Relaxed point defects in CdGeAs2 (I-42d)

Each is one defect in a periodic cell, named by the atoms that it adds and removes. Nearby atoms may have rearranged, and its site needn't be the most stable one. Unless it was free, the lattice is the bulk crystal's, which may come from another functional.

One As vacancy (As23Cd12Ge12, charge -3), relaxed in r2SCAN+rVV10:
47
Lattice="2.9787 -8.936 -5.6172 2.9787 8.936 -5.6172 8.936 -2.9787 5.6172" pbc="T T T"
Cd 5.912 -2.835 -8.52
As 4.487 -4.569 -7.146
As 7.475 -1.379 -6.986
As 4.479 1.269 -7.006
Ge 5.629 -6.186 -5.621
Cd 8.932 -3.081 -5.592
Ge 5.937 -0.104 -5.613
Cd 3.012 2.979 -5.624
Cd 3.423 -8.303 -5.118
As 13.308 -4.288 -4.415
As 7.14 -4.586 -4.32
As 7.287 1.476 -4.299
As 4.572 -1.523 -4.165
As 10.608 -1.52 -4.214
As 4.639 4.491 -4.216
Cd 3.165 -6.374 -3.062
Ge 5.668 -8.705 -2.894
Ge 5.957 -3.064 -2.86
Cd 8.933 0.007 -2.856
Ge 5.96 2.942 -2.863
Cd 8.815 -5.969 -2.815
Ge 11.93 -3.037 -2.829
Cd 2.959 0.013 -2.717
As 4.456 -4.452 -1.528
As 7.482 4.294 -1.474
As 7.486 -7.764 -1.418
As 10.411 -4.356 -1.415
As 7.431 -1.69 -1.435
As 4.456 1.737 -1.391
As 10.437 1.671 -1.423
As 10.556 -10.278 -1.329
As 1.436 -1.529 -1.162
Cd 6.076 -5.998 -0.073
Cd 11.893 -6.052 0.007
Ge 3.023 -3.029 -0.041
Ge 8.951 -2.975 -0.02
Cd 5.878 -0.039 -0.044
Ge 8.954 3.001 -0.011
Ge 9.026 -8.918 0.055
As 7.548 1.512 1.345
As 7.604 -4.427 1.411
As 10.253 -1.46 1.404
As 4.168 -1.428 1.404
As 10.34 -7.489 1.601
Cd 5.95 -2.841 2.815
Ge 8.884 0.068 2.776
Ge 8.984 -5.854 2.893

One As vacancy (As23Cd12Ge12, charge +1), relaxed in r2SCAN+rVV10:
47
Lattice="2.9787 -8.936 -5.6172 2.9787 8.936 -5.6172 8.936 -2.9787 5.6172" pbc="T T T"
Cd 6.034 -3.029 -8.347
Cd 5.785 3.128 -8.312
As 4.497 -4.693 -7.001
As 7.469 -1.282 -7.032
As 4.489 1.287 -7.049
Cd 3.026 -2.967 -5.707
Cd 8.972 -3.027 -5.653
Ge 5.97 -0.018 -5.613
Cd 8.977 2.943 -5.587
Cd 3.004 2.95 -5.61
Ge 5.791 -6.161 -5.46
As 7.187 -4.482 -4.317
As 10.592 -1.476 -4.256
As 4.609 -1.476 -4.223
As 7.265 1.487 -4.198
As 4.654 4.446 -4.206
As 13.244 -4.538 -4.12
Ge 5.86 -8.831 -2.921
Cd 8.889 -5.895 -2.868
Ge 5.978 -2.966 -2.865
Ge 11.901 -2.983 -2.832
Cd 8.957 0.018 -2.823
Cd 3.034 0.068 -2.805
Ge 5.95 2.963 -2.773
As 7.426 -7.603 -1.472
As 10.464 -10.217 -1.392
As 4.534 -4.324 -1.419
As 10.412 -4.296 -1.436
As 7.461 -1.651 -1.435
As 1.57 -1.63 -1.388
As 10.472 1.646 -1.406
As 7.494 4.29 -1.42
As 4.448 1.673 -1.317
Cd 11.769 5.817 -0.092
Ge 8.928 -8.92 -0.036
Ge 3.02 -3.004 0.012
Ge 8.937 -2.967 -0.025
Cd 5.958 -0.035 -0.022
Ge 8.96 2.938 -0.002
As 10.249 -7.374 1.328
As 7.614 -4.437 1.407
As 4.272 -1.455 1.429
As 10.262 -1.493 1.402
As 7.589 1.494 1.399
Ge 8.954 -5.909 2.828
Cd 5.98 -2.932 2.813
Ge 8.963 0.027 2.781

One As vacancy (As23Cd12Ge12, charge -1), relaxed in r2SCAN+rVV10:
47
Lattice="2.9787 -8.936 -5.6172 2.9787 8.936 -5.6172 8.936 -2.9787 5.6172" pbc="T T T"
Cd 5.906 -2.774 -8.631
Ge 8.61 -0.021 -8.518
Cd 5.765 3.031 -8.314
As 4.515 -4.541 -7.242
As 4.447 1.217 -7.016
As 7.442 -1.477 -6.93
Ge 5.661 -6.091 -5.735
Cd 8.941 -3.157 -5.56
Ge 5.953 -0.101 -5.61
Ge 11.876 -0.05 -5.631
Cd 3 2.958 -5.592
Cd 3.88 -8.182 -5.11
As 13.317 -4.209 -4.488
As 7.107 -4.629 -4.299
As 7.263 1.478 -4.267
As 4.567 -1.521 -4.192
As 10.529 -1.51 -4.195
As 4.643 4.489 -4.216
Cd 8.865 -5.98 -2.877
Ge 5.949 -3.039 -2.876
Ge 11.894 -3.041 -2.884
Cd 2.937 -0.02 -2.773
Cd 8.878 0.008 -2.804
Ge 5.945 2.956 -2.835
As 7.412 -7.761 -1.562
As 10.389 -4.347 -1.454
As 4.51 -4.371 -1.428
As 7.391 -1.684 -1.408
As 10.466 1.635 -1.433
As 4.426 1.689 -1.418
As 7.499 4.259 -1.441
As 10.641 -10.292 -1.181
As 1.48 -1.555 -1.182
Cd 6.067 -6.068 -0.056
Cd 11.958 -6.003 -0.106
Ge 3.045 -3.002 0.008
Ge 8.935 -2.984 -0.031
Cd 5.852 -0.021 -0.005
Ge 9.011 2.977 -0.013
As 7.59 1.494 1.334
As 10.237 -7.408 1.355
As 7.607 -4.46 1.408
As 10.231 -1.488 1.41
As 4.27 -1.493 1.525
Ge 8.88 0.038 2.799
Ge 8.98 -5.868 2.885
Cd 6.081 -2.916 2.936

One As vacancy (As23Cd12Ge12, charge -2, atomic moments summing to 0.6 μB), relaxed in r2SCAN+rVV10:
47
Lattice="2.9787 -8.936 -5.6172 2.9787 8.936 -5.6172 8.936 -2.9787 5.6172" pbc="T T T"
Cd 5.902 -2.777 -8.642
Ge 8.575 0.061 -8.529
Cd 5.797 3.016 -8.344
As 4.513 -4.54 -7.248
As 7.439 -1.461 -6.957
As 4.45 1.217 -7.031
Ge 5.658 -6.081 -5.71
Cd 8.95 -3.125 -5.568
Ge 5.947 -0.107 -5.615
Cd 2.995 2.958 -5.614
Cd 3.835 -8.166 -5.059
As 13.323 -4.212 -4.522
As 7.137 -4.601 -4.305
As 7.27 1.475 -4.282
As 4.56 -1.517 -4.177
As 10.562 -1.505 -4.211
As 4.641 4.48 -4.226
Cd 8.84 -6.005 -2.854
Ge 11.903 -3.055 -2.901
Ge 5.956 -3.04 -2.873
Cd 8.9 0.008 -2.819
Ge 5.944 2.946 -2.843
Cd 2.913 -0.036 -2.723
As 7.42 -7.803 -1.54
As 10.392 -4.354 -1.461
As 4.516 -4.374 -1.42
As 7.4 -1.677 -1.413
As 4.423 1.698 -1.409
As 10.46 1.651 -1.437
As 7.491 4.257 -1.449
As 10.67 -10.347 -1.202
As 1.427 -1.526 -1.105
Cd 6.098 -6.073 -0.066
Cd 11.957 -6.011 -0.095
Ge 8.958 -8.993 -0.034
Ge 3.036 -2.99 0.012
Ge 8.939 -2.988 -0.034
Cd 5.833 -0.04 0.001
Ge 8.99 2.972 -0.002
As 7.572 1.474 1.34
As 10.241 -7.401 1.377
As 7.613 -4.462 1.405
As 10.246 -1.494 1.403
As 4.228 -1.478 1.533
Ge 8.878 0.021 2.796
Ge 9.008 -5.855 2.896
Cd 6.063 -2.911 2.916

One As vacancy (As23Cd12Ge12, charge -4, atomic moments summing to 0.5 μB), relaxed in r2SCAN+rVV10:
47
Lattice="2.9787 -8.936 -5.6172 2.9787 8.936 -5.6172 8.936 -2.9787 5.6172" pbc="T T T"
Cd 5.902 -2.866 -8.515
As 4.466 -4.57 -7.115
As 4.535 1.306 -7.089
As 7.461 -1.373 -7.018
Cd 3.042 2.969 -5.663
Cd 8.943 -3.052 -5.613
Ge 5.93 -0.09 -5.638
Ge 5.547 -6.135 -5.483
Cd 3.529 -8.359 -5.077
As 13.299 -4.309 -4.416
As 7.163 -4.535 -4.314
As 7.286 1.476 -4.306
As 4.567 -1.507 -4.162
As 10.617 -1.511 -4.237
As 4.643 4.48 -4.214
Cd 3.262 -6.252 -3.152
Ge 5.556 -8.717 -3.028
Cd 8.943 0.011 -2.862
Cd 8.797 -5.979 -2.804
Ge 5.962 -3.043 -2.839
Ge 11.935 -3.027 -2.845
Ge 5.944 2.918 -2.833
Cd 2.962 0.019 -2.681
As 7.417 -7.821 -1.514
As 4.468 -4.433 -1.494
As 7.486 4.278 -1.469
As 10.406 -4.341 -1.419
As 7.427 -1.657 -1.42
As 10.437 1.674 -1.421
As 10.628 -10.342 -1.294
As 4.395 1.779 -1.325
As 1.429 -1.508 -1.124
Cd 6.102 -6.037 -0.106
Ge 9.024 -8.925 -0.023
Cd 11.865 -6.048 0.03
Ge 3.038 -3.003 -0.008
Ge 8.942 -2.969 -0.019
Cd 5.82 -0.036 -0.027
Ge 8.939 2.974 0.008
As 7.603 -4.451 1.389
As 10.279 -1.465 1.39
As 7.535 1.48 1.368
As 4.189 -1.462 1.485
As 10.281 -7.498 1.573
Cd 6.005 -2.87 2.845
Ge 8.897 0.036 2.789
Ge 9.004 -5.852 2.888

One Cd vacancy (As24Cd11Ge12, charge -2), relaxed in r2SCAN+rVV10:
47
Lattice="2.9787 -8.936 -5.6172 2.9787 8.936 -5.6172 8.936 -2.9787 5.6172" pbc="T T T"
Cd 5.879 -2.832 -8.592
As 4.508 -4.581 -7.105
As 7.431 -1.32 -7.052
As 4.465 1.325 -7.063
Cd 8.954 -2.981 -5.66
Ge 5.899 -5.966 -5.636
Cd 2.995 -3.013 -5.603
Ge 5.92 -0.011 -5.638
Cd 2.996 2.973 -5.611
As 4.512 -7.678 -4.542
As 13.352 -4.236 -4.501
As 7.263 -4.468 -4.243
As 4.585 -1.463 -4.156
As 10.574 -1.478 -4.208
As 7.263 1.489 -4.236
As 4.643 4.485 -4.199
Cd 3.066 -6.104 -2.99
Ge 5.909 -8.897 -2.901
Ge 11.948 -3.025 -2.89
Cd 8.927 -5.949 -2.816
Ge 5.946 -2.996 -2.819
Cd 8.903 -0.002 -2.805
Ge 5.955 2.971 -2.81
Cd 2.837 -0.079 -2.65
As 4.439 -4.355 -1.465
As 7.432 -7.629 -1.43
As 10.448 -4.307 -1.411
As 7.429 -1.674 -1.377
As 10.419 1.641 -1.411
As 4.447 1.661 -1.402
As 7.491 4.271 -1.41
As 10.675 -10.343 -1.105
As 1.29 -1.557 -1.094
Ge 8.957 -8.968 -0.041
Cd 5.984 -5.934 0.006
Ge 2.98 -2.971 -0.025
Ge 8.955 -2.99 0.014
Cd 5.916 -0.004 0.044
Ge 8.994 2.991 0.037
As 10.247 -7.462 1.427
As 10.266 -1.485 1.436
As 7.626 1.486 1.417
As 7.632 -4.466 1.456
As 4.339 -1.553 1.491
Ge 9.002 -5.935 2.886
Ge 8.895 -0.024 2.867
Cd 6.124 -2.893 2.989

One Ge vacancy (As24Cd12Ge11, charge -4), relaxed in r2SCAN+rVV10:
47
Lattice="2.9787 -8.936 -5.6172 2.9787 8.936 -5.6172 8.936 -2.9787 5.6172" pbc="T T T"
Cd 5.99 -0.026 -11.135
Ge 8.947 -0.138 -8.402
Cd 6.099 -2.805 -8.241
Cd 5.803 2.827 -8.22
As 4.474 -4.597 -7.008
As 7.331 -0.971 -6.84
As 4.552 1.049 -6.764
Cd 8.747 -2.872 -5.776
Cd 3.086 2.951 -5.749
Ge 5.936 -6.006 -5.631
Ge 11.89 0.001 -5.624
Ge 5.977 5.908 -5.625
Cd 3.053 -2.89 -5.45
Cd 8.869 2.809 -5.434
As 4.931 -1.41 -4.421
As 6.945 1.362 -4.432
As 10.503 -1.485 -4.275
As 7.246 -4.481 -4.231
As 4.6 4.517 -4.155
As 4.658 -7.445 -4.118
As 13.2 -4.436 -4.099
Cd 3.134 -0.137 -3.006
Cd 8.792 0.156 -3.024
Ge 5.807 -3.014 -2.87
Ge 6.055 2.967 -2.885
Cd 8.943 -5.929 -2.821
Ge 11.933 2.974 -2.79
Cd 8.937 5.941 -2.801
Ge 11.91 -2.798 -2.742
As 7.462 -1.705 -1.536
As 4.458 1.674 -1.488
As 10.455 -10.272 -1.378
As 7.452 -7.611 -1.433
As 10.457 -4.299 -1.407
As 1.542 -1.626 -1.413
As 10.387 1.649 -1.424
As 4.481 -4.418 -1.344
As 7.411 4.343 -1.342
Ge 8.924 -2.974 -0.053
Cd 6.016 0.008 -0.146
Ge 8.961 3.031 0.015
As 4.381 -1.49 1.317
As 10.282 -7.476 1.435
As 7.623 -4.494 1.389
As 10.29 -1.496 1.372
As 7.629 1.481 1.388
Ge 8.979 -0.015 2.803

One Ge vacancy (As24Cd12Ge11, charge -3, atomic moments summing to 0.6 μB), relaxed in r2SCAN+rVV10:
47
Lattice="2.9787 -8.936 -5.6172 2.9787 8.936 -5.6172 8.936 -2.9787 5.6172" pbc="T T T"
Cd 5.993 -0.013 -11.168
Ge 8.923 -0.112 -8.406
Cd 6.054 -2.844 -8.278
Cd 5.837 2.856 -8.252
As 4.461 -4.597 -7
As 7.275 -1.001 -6.868
As 4.612 1.058 -6.792
Cd 8.769 -2.874 -5.703
Cd 3.075 2.95 -5.673
Ge 5.941 -5.998 -5.64
Ge 5.975 5.918 -5.629
Cd 3.047 -2.897 -5.434
Cd 8.869 2.806 -5.432
As 4.925 -1.401 -4.429
As 6.936 1.38 -4.417
As 7.239 -4.472 -4.225
As 10.527 -1.461 -4.243
As 4.621 4.512 -4.156
As 4.65 -7.435 -4.14
As 13.215 -4.452 -4.146
Cd 3.139 -0.145 -2.997
Cd 8.783 0.167 -3.007
Ge 5.811 -3 -2.863
Ge 6.05 2.97 -2.859
Cd 8.942 -5.935 -2.821
Ge 11.94 -2.864 -2.751
Ge 11.929 2.978 -2.786
As 7.462 -1.703 -1.532
As 4.456 1.669 -1.482
As 10.457 -10.266 -1.4
As 7.444 -7.609 -1.428
As 10.456 -4.31 -1.403
As 1.542 -1.628 -1.417
As 10.396 1.635 -1.421
As 7.421 4.365 -1.354
As 4.49 -4.405 -1.337
Ge 8.924 -2.979 -0.054
Cd 6.005 0.001 -0.136
Ge 8.925 -8.938 -0.015
Ge 8.948 3.016 0.005
As 4.358 -1.482 1.331
As 10.272 -7.471 1.438
As 7.623 -4.499 1.382
As 10.289 -1.519 1.382
As 7.622 1.478 1.384
Cd 5.968 -2.984 2.793
Ge 8.983 -0.007 2.795

One interstitial As atom (As25Cd12Ge12, charge +1), loosely relaxed in r2SCAN+rVV10:
49
Lattice="2.9787 -8.936 -5.6172 2.9787 8.936 -5.6172 8.936 -2.9787 5.6172" pbc="T T T"
Cd 6.168 -2.997 -8.424
As 4.575 -4.55 -7.009
As 7.458 -1.234 -7.029
As 4.482 1.366 -7.019
Ge 6.108 -5.884 -5.69
Cd 3.032 -2.916 -5.644
Cd 8.921 -2.922 -5.645
Ge 5.969 0.057 -5.62
As 5.215 -8.055 -5.001
As 2.906 -7.465 -4.571
As 7.39 1.515 -4.288
As 4.71 4.444 -4.29
As 7.343 -4.427 -4.19
As 10.613 -1.458 -4.249
As 4.661 -1.434 -4.206
As 12.871 -4.885 -3.845
Ge 6.116 3.025 -2.903
Ge 6.021 -8.938 -2.841
Cd 9.065 -5.882 -2.838
Ge 6.011 -2.928 -2.846
Ge 11.888 -2.921 -2.787
Cd 8.982 0.027 -2.824
Cd 3.073 0.132 -2.803
Cd 2.781 -5.6 -2.679
Cd 9.159 5.979 -2.472
As 7.511 -7.549 -1.493
As 4.644 1.767 -1.466
As 4.575 -4.261 -1.406
As 1.587 -1.595 -1.394
As 7.466 -1.601 -1.424
As 10.418 1.688 -1.386
As 10.42 -4.216 -1.346
As 7.473 4.314 -1.345
As 10.681 -10.099 -1.13
Ge 8.903 -8.828 0.017
Cd 6.085 -5.921 -0.014
Ge 3.091 -2.964 0.042
Ge 8.908 -2.916 0.022
Cd 5.825 -0.119 -0.033
Cd 11.892 0.019 -0.009
Ge 8.764 2.799 0.029
Cd 11.463 4.992 0.045
As 10.158 -7.241 1.366
As 10.287 -1.461 1.414
As 7.477 1.297 1.429
As 7.585 -4.352 1.471
As 4.434 -1.609 1.594
Ge 8.912 -5.854 2.83
Ge 9.059 0.068 2.812

One interstitial As atom (As25Cd12Ge12, charge +3), loosely relaxed in r2SCAN+rVV10:
49
Lattice="2.9787 -8.936 -5.6172 2.9787 8.936 -5.6172 8.936 -2.9787 5.6172" pbc="T T T"
Cd 6.282 -2.656 -8.178
As 4.686 1.159 -7.195
As 4.427 -4.64 -7.091
As 7.73 -1.169 -6.801
Ge 5.931 -5.958 -5.637
Cd 2.987 -2.948 -5.615
Ge 11.879 -0.016 -5.614
Cd 8.929 2.984 -5.615
Cd 3.001 8.919 -5.604
Ge 6.02 -0.003 -5.538
Cd 9.012 -3.054 -5.415
As 4.57 4.346 -4.371
As 13.193 -4.577 -4.294
As 4.573 -7.393 -4.213
As 7.198 -4.466 -4.194
As 4.626 -1.476 -4.219
As 7.27 1.561 -4.15
As 10.662 -1.511 -4.114
Cd 3 0.041 -2.853
Ge 5.99 -8.819 -2.84
Cd 8.904 -5.916 -2.826
Cd 2.989 -5.819 -2.845
Ge 11.925 -3.082 -2.762
Ge 5.898 -2.972 -2.797
Cd 8.942 -0.001 -2.752
Ge 5.863 2.925 -2.733
As 1.459 -1.592 -1.492
As 7.349 4.367 -1.469
As 10.345 -10.332 -1.351
As 7.475 -7.567 -1.392
As 10.396 -4.328 -1.381
As 7.425 -1.674 -1.427
As 10.491 1.677 -1.366
As 4.432 -4.278 -1.338
As 4.428 1.61 -1.339
Cd 11.987 -0.439 -0.24
Ge 2.899 -2.88 -0.078
Ge 8.77 2.953 -0.134
Ge 8.885 -3 -0.03
Cd 5.938 -0.091 0.007
As 10.242 -7.435 1.353
As 7.571 -4.455 1.405
As 4.205 -1.482 1.408
As 10.186 -1.503 1.41
As 7.525 1.481 1.39
As 10.937 1.63 1.432
Ge 8.948 -5.932 2.738
Cd 5.905 -2.948 2.745
Ge 8.795 -0.057 2.826

One interstitial As atom (As25Cd12Ge12, charge -1), loosely relaxed in r2SCAN+rVV10:
49
Lattice="2.9787 -8.936 -5.6172 2.9787 8.936 -5.6172 8.936 -2.9787 5.6172" pbc="T T T"
As 7.043 0.797 -9.126
Cd 6.167 -2.733 -8.496
Cd 6.011 3.008 -8.275
Ge 8.929 -0.211 -8.097
As 4.483 -4.36 -7.226
As 4.469 1.303 -6.861
As 7.577 -1.569 -6.611
Ge 5.969 -5.724 -5.899
Cd 2.997 -2.932 -5.599
Ge 11.938 -0.037 -5.573
Ge 6.015 -0.048 -5.538
Cd 3.007 3.034 -5.517
Cd 9.048 -3.283 -5.284
As 13.332 -4.389 -4.306
As 7.424 1.484 -4.252
As 4.734 4.55 -4.238
As 7.185 -4.642 -4.064
As 4.637 -1.465 -4.13
As 10.655 -1.531 -4.125
Ge 6.173 3.085 -2.943
Cd 9.015 -6.065 -2.77
Ge 5.987 -2.972 -2.788
Ge 12.023 -2.987 -2.767
Cd 8.949 -0.051 -2.756
Cd 3.054 0.14 -2.774
As 10.281 -10.106 -1.617
As 4.631 1.915 -1.578
As 1.498 -1.674 -1.542
As 10.439 -4.287 -1.419
As 4.503 -4.237 -1.353
As 10.474 1.624 -1.418
As 7.571 4.383 -1.42
As 7.495 -7.656 -1.336
As 7.409 -1.628 -1.326
Cd 6.028 -5.928 -0.072
Ge 8.964 -2.952 0
Ge 2.985 -2.872 -0.039
Cd 5.846 0.148 -0.042
As 2.231 1.016 0.041
Ge 9.019 3.01 -0.042
As 7.651 1.524 1.3
As 10.372 -7.544 1.385
As 7.704 -4.512 1.39
As 4.292 -1.411 1.408
As 10.262 -1.446 1.434
Cd 5.97 -2.988 2.624
Ge 9.015 -6.075 2.745
Ge 8.957 0.111 2.767
Cd 8.707 -2.931 5.179

One interstitial As atom (As25Cd12Ge12, charge -3), loosely relaxed in r2SCAN+rVV10:
49
Lattice="2.9787 -8.936 -5.6172 2.9787 8.936 -5.6172 8.936 -2.9787 5.6172" pbc="T T T"
Ge 9.059 -0.182 -8.382
Cd 5.869 2.885 -8.28
Cd 6.387 -3.103 -8.173
As 4.581 -4.724 -6.993
As 7.846 -1.488 -6.759
As 4.158 1.923 -6.503
Ge 5.908 -0.005 -6.099
Cd 3.091 -2.911 -5.787
Cd 9.103 -3.443 -5.615
Ge 11.935 -0.084 -5.629
Ge 5.921 -6.107 -5.502
Cd 8.809 2.899 -5.548
Cd 2.901 8.607 -5.43
As 4.74 -1.458 -4.388
As 4.545 4.394 -4.406
As 10.695 -1.694 -4.311
As 7.132 1.344 -4.295
As 4.585 -7.635 -4.064
As 7.233 -4.547 -4.126
As 13.363 -4.3 -3.331
Cd 8.952 -0.177 -3.158
Cd 3.167 0.12 -3.014
Ge 5.915 -2.935 -2.856
Ge 6.068 3.037 -2.877
Cd 8.978 5.836 -2.758
Cd 8.883 -5.875 -2.559
Ge 11.982 -2.537 -2.431
As 10.032 2.174 -2.204
As 1.607 -1.544 -1.597
As 7.448 -1.584 -1.494
As 4.469 -4.291 -1.42
As 4.521 1.704 -1.395
As 10.475 -10.423 -1.274
As 7.435 -7.669 -1.329
As 10.439 -4.109 -1.338
As 7.741 4.01 -1.294
Cd 10.769 0.074 -0.686
Ge 2.961 -2.939 -0.069
As 11.108 2.656 -0.086
Ge 8.841 -2.903 -0.009
Cd 6.048 0.096 -0.011
Ge 8.98 3.229 0.806
As 10.482 -7.542 1.193
As 7.653 -4.515 1.28
As 4.44 -1.545 1.347
As 10.173 -1.412 1.383
As 7.542 1.488 1.714
Ge 9.18 -5.987 2.5
Ge 8.922 -0.084 2.96

One interstitial As atom (As25Cd12Ge12, charge +2, atomic moments summing to 0.6 μB), relaxed in r2SCAN+rVV10:
49
Lattice="2.9787 -8.936 -5.6172 2.9787 8.936 -5.6172 8.936 -2.9787 5.6172" pbc="T T T"
Cd 6.214 -3.024 -8.381
Cd 5.738 3.297 -8.258
As 4.542 -4.518 -7.029
As 7.467 -1.239 -6.992
As 4.487 1.362 -6.978
Ge 6.069 -5.836 -5.709
Cd 3.03 -2.862 -5.644
Cd 8.958 -2.929 -5.622
Ge 5.975 0.052 -5.583
Cd 2.969 3.014 -5.594
As 5.098 -7.978 -4.966
As 2.729 -7.517 -4.651
As 7.385 1.519 -4.253
As 4.739 4.451 -4.289
As 7.329 -4.42 -4.204
As 4.646 -1.417 -4.173
As 10.622 -1.434 -4.242
As 12.856 -4.897 -3.768
Cd 9.044 -5.876 -2.854
Ge 6.097 3.021 -2.877
Ge 5.977 -8.931 -2.835
Ge 6.01 -2.925 -2.849
Ge 11.886 -2.886 -2.769
Cd 8.967 0.014 -2.804
Cd 3.035 0.145 -2.774
Cd 9.112 5.983 -2.599
As 7.488 -7.538 -1.518
As 4.598 1.778 -1.452
As 4.61 -4.308 -1.427
As 10.403 -4.204 -1.367
As 1.627 -1.677 -1.424
As 7.448 -1.603 -1.407
As 10.447 1.682 -1.396
As 7.482 4.344 -1.377
As 10.626 -10.112 -1.229
Ge 8.888 -8.835 -0.04
Cd 6.091 -5.944 0.014
Ge 3.14 -2.996 0.011
Ge 8.909 -2.912 0.02
Cd 5.848 -0.058 -0.035
Ge 8.817 2.866 -0.02
Cd 11.751 4.785 0.307
As 10.195 -7.281 1.307
As 10.282 -1.455 1.41
As 7.517 1.372 1.393
As 7.63 -4.387 1.466
As 4.41 -1.552 1.55
Ge 8.943 -5.907 2.811
Ge 9.05 0.095 2.777

One interstitial Cd atom (As24Cd13Ge12, charge +2), relaxed in r2SCAN+rVV10:
49
Lattice="2.9787 -8.936 -5.6172 2.9787 8.936 -5.6172 8.936 -2.9787 5.6172" pbc="T T T"
Cd 5.976 -0.02 -11.18
Cd 5.949 -2.993 -8.442
Cd 5.938 3.008 -8.41
As 7.437 -1.334 -7.068
As 4.422 -4.583 -7.021
As 4.484 1.299 -7.037
Ge 5.968 -0.024 -5.659
Ge 5.834 -5.933 -5.622
Cd 2.957 -2.969 -5.563
Cd 8.951 -2.901 -5.645
Ge 11.913 0.003 -5.594
Cd 3.016 2.939 -5.63
Cd 8.94 -5.955 -5.465
As 7.295 1.46 -4.272
As 4.615 4.489 -4.251
As 4.602 -7.435 -4.178
As 13.24 -4.467 -4.195
As 7.19 -4.415 -4.189
As 4.67 -1.498 -4.225
As 10.6 -1.495 -4.204
Ge 5.954 2.965 -2.961
Cd 2.898 -0.133 -2.904
Ge 5.946 -8.925 -2.819
Ge 11.912 -2.984 -2.812
Cd 8.949 0.017 -2.845
Ge 5.93 -2.904 -2.719
Cd 8.944 -5.946 -2.606
As 4.372 1.661 -1.503
As 7.546 4.281 -1.514
As 7.429 -7.646 -1.373
As 4.472 -4.3 -1.388
As 1.463 -1.663 -1.381
As 7.499 -1.63 -1.4
As 10.482 1.601 -1.433
As 10.434 -10.273 -1.327
As 10.449 -4.261 -1.348
Cd 5.975 -5.943 0.002
Ge 2.97 -2.982 -0.028
Ge 8.927 -2.971 0.033
Cd 5.953 -0.067 -0.004
Ge 9.066 2.937 -0.03
As 10.246 -7.437 1.42
As 7.603 -4.467 1.422
As 4.256 -1.474 1.389
As 10.267 -1.471 1.411
As 7.712 1.444 1.432
Cd 6.03 -2.827 2.715
Ge 8.938 -5.956 2.808
Ge 8.966 -0.077 2.898

One interstitial Ge atom (As24Cd12Ge13, charge +4), loosely relaxed in r2SCAN+rVV10:
49
Lattice="2.9787 -8.936 -5.6172 2.9787 8.936 -5.6172 8.936 -2.9787 5.6172" pbc="T T T"
Cd 5.979 -0.053 -11.159
Cd 5.964 -3.024 -8.463
Cd 5.911 3.03 -8.415
As 7.407 -1.305 -7.118
As 4.378 -4.548 -7.044
As 4.484 1.292 -7.043
Ge 5.762 -5.92 -5.653
Cd 8.97 -2.752 -5.677
Ge 5.978 -0.014 -5.667
Cd 3.02 2.913 -5.647
Cd 2.958 -2.929 -5.532
Ge 8.935 -5.953 -5.409
As 7.226 -4.391 -4.363
As 7.334 1.465 -4.315
As 4.609 4.462 -4.269
As 4.575 -7.415 -4.184
As 13.232 -4.485 -4.173
As 4.739 -1.519 -4.207
As 10.621 -1.456 -4.19
Ge 5.975 2.948 -3.009
Cd 2.94 -0.133 -2.891
Cd 8.951 0.047 -2.851
Ge 5.922 -8.893 -2.844
Ge 11.909 -2.979 -2.817
Ge 5.964 -2.914 -2.676
Cd 8.965 -5.959 -2.613
As 7.43 -7.644 -1.408
As 4.485 -4.314 -1.396
As 10.436 -4.254 -1.359
As 1.478 -1.652 -1.384
As 7.558 -1.647 -1.408
As 10.51 1.594 -1.438
As 4.478 1.746 -1.394
As 7.452 4.182 -1.387
As 10.415 -10.288 -1.279
Ge 8.94 -8.898 0.024
Cd 6.013 -5.92 -0.017
Ge 2.961 -3.005 -0.047
Cd 5.903 -0.244 -0.011
Ge 9.113 2.914 -0.028
Ge 8.925 -2.977 0.087
As 7.658 1.383 1.273
As 10.242 -7.404 1.421
As 4.2 -1.526 1.435
As 10.263 -1.435 1.446
As 7.572 -4.463 1.468
Ge 8.943 -5.938 2.816
Cd 5.997 -2.822 2.769
Ge 8.924 -0.095 2.949

One interstitial Ge atom (As24Cd12Ge13, charge +3, atomic moments summing to 0.6 μB), relaxed in r2SCAN+rVV10:
49
Lattice="2.9787 -8.936 -5.6172 2.9787 8.936 -5.6172 8.936 -2.9787 5.6172" pbc="T T T"
Cd 5.976 -0.036 -11.16
Cd 5.964 -3.027 -8.454
As 7.42 -1.333 -7.089
As 4.487 1.293 -7.052
As 4.411 -4.583 -7.032
Cd 8.972 -2.833 -5.665
Ge 5.973 -0.02 -5.67
Cd 3.019 2.929 -5.664
Ge 5.809 -5.925 -5.615
Cd 2.969 -2.962 -5.558
Ge 11.922 0.015 -5.59
Ge 8.936 -5.948 -5.461
As 7.333 1.456 -4.312
As 4.615 4.468 -4.277
As 4.588 -7.424 -4.169
As 13.24 -4.486 -4.178
As 7.242 -4.422 -4.248
As 4.691 -1.495 -4.222
As 10.613 -1.478 -4.193
Ge 5.977 2.949 -3.006
Cd 2.922 -0.113 -2.888
Ge 5.93 -8.912 -2.822
Cd 2.941 -5.906 -2.794
Ge 11.912 -2.99 -2.816
Cd 8.946 0.022 -2.84
Ge 5.935 -2.896 -2.72
Cd 8.949 -5.957 -2.589
As 4.432 1.717 -1.461
As 7.498 4.222 -1.461
As 7.423 -7.65 -1.376
As 4.478 -4.294 -1.402
As 1.471 -1.648 -1.382
As 7.508 -1.633 -1.401
As 10.481 1.605 -1.432
As 10.429 -10.283 -1.306
As 10.442 -4.258 -1.348
Cd 5.993 -5.913 -0.017
Ge 2.969 -2.983 -0.039
Cd 5.913 -0.14 -0.004
Ge 9.073 2.918 -0.005
Ge 8.924 -2.97 0.052
As 10.24 -7.414 1.422
As 7.591 -4.461 1.442
As 4.228 -1.498 1.422
As 10.276 -1.454 1.412
As 7.642 1.438 1.395
Ge 8.938 -5.94 2.817
Cd 6.01 -2.837 2.751
Ge 8.957 -0.099 2.911
